Relaxed point defects in Y3MnNi8 (R3m)

Each is one defect in a periodic cell, named by the atoms that it adds and removes. Nearby atoms may have rearranged, and its site needn't be the most stable one. Unless it was free, the lattice is the bulk crystal's, which may come from another functional.

One Y vacancy (Mn4Ni32Y11, net moment 21.9 μB), relaxed in r2SCAN:
47
Lattice="-4.9896 -2.8808 8.0598 0 5.7615 8.0598 -4.9896 2.8808 -8.0598" pbc="T T T"
Y -4.99 2.881 -6.102
Ni -6.231 2.164 -1.871
Ni -3.749 2.164 -1.871
Ni -4.99 4.314 -1.871
Ni -7.624 1.36 0.025
Ni -2.355 1.36 0.025
Ni -4.99 5.923 0.025
Mn -4.99 2.881 0.094
Ni -7.321 0.008 2.025
Ni -2.658 0.008 2.025
Ni -6.239 2.159 2.048
Ni -3.74 2.159 2.048
Ni -8.643 2.298 2.025
Ni -1.336 2.298 2.025
Ni -4.99 4.323 2.048
Ni -6.312 6.336 2.025
Ni -3.667 6.336 2.025
Y -4.99 -0.245 3.504
Y -7.697 4.444 3.504
Y -2.282 4.444 3.504
Ni -4.99 2.881 4.031
Y -7.67 1.333 4.563
Y -2.309 1.333 4.563
Y -4.99 5.976 4.563
Ni -6.356 -0.59 6.032
Ni -3.624 -0.59 6.032
Ni -4.99 1.448 6.039
Ni -8.678 3.433 6.032
Ni -1.301 3.433 6.032
Ni -6.23 3.597 6.039
Ni -3.749 3.597 6.039
Ni -7.312 5.799 6.032
Ni -2.667 5.799 6.032
Mn -4.99 -0.3 8.037
Ni -4.99 2.881 7.977
Mn -7.745 4.471 8.037
Mn -2.235 4.471 8.037
Y -7.44 1.466 8.055
Y -2.54 1.466 8.055
Y -4.99 5.71 8.055
Ni -4.99 1.452 9.901
Ni -6.227 3.595 9.901
Ni -3.753 3.595 9.901
Ni -4.99 0 12.072
Ni -7.484 4.321 12.072
Ni -2.495 4.321 12.072
Y -4.99 2.881 14.224

One Mn vacancy (Mn3Ni32Y12, net moment 16.6 μB), relaxed in r2SCAN:
47
Lattice="-4.9896 -2.8808 8.0598 0 5.7615 8.0598 -4.9896 2.8808 -8.0598" pbc="T T T"
Y -4.99 2.881 -8.037
Y -4.99 2.881 -4.687
Ni -7.484 1.441 -4.018
Ni -2.496 1.441 -4.018
Ni -4.99 5.761 -4.018
Ni -6.229 2.165 -1.995
Ni -3.751 2.165 -1.995
Ni -4.99 4.312 -1.995
Y -4.99 0.371 -0.008
Ni -7.581 1.385 0.005
Ni -2.399 1.385 0.005
Y -7.163 4.136 -0.008
Y -2.816 4.136 -0.008
Ni -4.99 5.872 0.005
Ni -7.484 0.009 1.993
Ni -2.495 0.009 1.993
Ni -8.724 2.157 1.993
Ni -6.239 2.159 1.979
Ni -3.74 2.159 1.979
Ni -1.255 2.157 1.993
Ni -4.99 4.323 1.979
Ni -6.23 6.477 1.993
Ni -3.749 6.477 1.993
Y -4.99 -0.018 3.33
Y -7.5 4.33 3.33
Y -2.48 4.33 3.33
Ni -4.99 2.881 3.978
Y -7.463 1.453 4.701
Y -2.517 1.453 4.701
Y -4.99 5.736 4.701
Ni -4.99 1.464 6.044
Ni -6.217 3.589 6.044
Ni -3.763 3.589 6.044
Ni -6.251 -0.716 6.081
Ni -3.728 -0.716 6.081
Ni -8.735 3.586 6.081
Ni -1.244 3.586 6.081
Ni -7.474 5.772 6.081
Ni -2.506 5.772 6.081
Mn -4.99 0.108 8.061
Ni -4.99 2.881 8.065
Mn -7.391 4.267 8.061
Mn -2.588 4.267 8.061
Ni -4.99 1.465 10.076
Ni -6.215 3.588 10.076
Ni -3.764 3.588 10.076
Y -4.99 2.881 12.793

One Ni vacancy (Mn4Ni31Y12, net moment 20.1 μB), relaxed in r2SCAN:
47
Lattice="-4.9896 -2.8808 8.0598 0 5.7615 8.0598 -4.9896 2.8808 -8.0598" pbc="T T T"
Y -4.957 2.951 -4.705
Ni -2.514 1.447 -4.03
Ni -6.282 2.169 -2.023
Ni -3.747 2.16 -1.99
Ni -5.018 4.339 -1.993
Ni -7.475 1.435 -0.005
Ni -2.498 1.576 -0.007
Mn -5.076 2.814 -0.01
Y -2.536 4.345 0.017
Ni -4.938 5.732 -0.034
Mn -6.302 6.519 1.873
Ni -7.499 0.035 1.999
Ni -2.48 0.06 1.963
Ni -8.735 2.163 1.978
Ni -6.274 2.156 1.999
Ni -3.756 2.177 1.987
Ni -1.277 2.182 1.986
Ni -5.052 4.34 1.989
Ni -3.789 6.526 1.989
Y -5.016 0.015 3.315
Y -7.529 4.258 3.355
Y -2.533 4.343 3.361
Ni -5.005 2.894 4.03
Ni -0.024 2.895 4.036
Y -7.476 1.436 4.738
Y -2.511 1.433 4.668
Y -5.028 5.784 4.734
Ni -3.739 -0.722 6.048
Ni -7.514 5.797 6.037
Ni -6.25 -0.731 6.056
Ni -4.987 1.457 6.056
Ni -8.761 3.616 6.067
Ni -6.239 3.605 6.07
Ni -3.743 3.604 6.06
Ni -1.276 3.618 6.072
Ni -2.498 5.76 6.06
Mn -4.965 -0.014 8.045
Y -2.541 1.653 7.984
Mn -7.47 4.43 8.05
Y -0.207 5.695 7.984
Ni -5.108 2.816 8.052
Y -4.63 5.554 8.053
Ni -5.023 1.455 10.046
Ni -6.258 3.604 10.047
Ni -3.787 3.558 10.022
Ni -2.492 4.319 12.036
Y -4.992 2.899 12.728
